Relaxed crystal structures

Sr2La2MgTi3O12 (P1), relaxed in r2SCAN+rVV10:
{"group": "P1", "cell": {"a": 5.527, "b": 5.546, "c": 7.802, "alpha": 89.95, "beta": 89.98, "gamma": 90.07}, "sites": [["Sr", "1a", 0, 0, 0], ["Sr", "1a", 0.4756, 0.4985, 0.4889], ["La", "1a", 0.5008, 0.495, 0.0071], ["La", "1a", 0.9654, 0.9883, 0.4811], ["Mg", "1a", 0.4866, 0.9968, 0.2436], ["Ti", "1a", 0.4814, 0.9973, 0.7428], ["Ti", "1a", 0.9842, 0.4961, 0.7453], ["Ti", "1a", 0.9895, 0.4962, 0.2443], ["O", "1a", 0.2079, 0.7638, 0.279], ["O", "1a", 0.2171, 0.7685, 0.7076], ["O", "1a", 0.257, 0.2789, 0.2147], ["O", "1a", 0.2603, 0.2703, 0.7752], ["O", "1a", 0.4823, 0.9279, 0.9837], ["O", "1a", 0.5077, 0.0483, 0.5045], ["O", "1a", 0.7312, 0.7344, 0.7152], ["O", "1a", 0.7291, 0.7237, 0.2697], ["O", "1a", 0.7534, 0.2411, 0.7791], ["O", "1a", 0.7617, 0.2401, 0.2143], ["O", "1a", 0.9917, 0.5506, 0.9905], ["O", "1a", 0.9909, 0.4308, 0.4984]]}
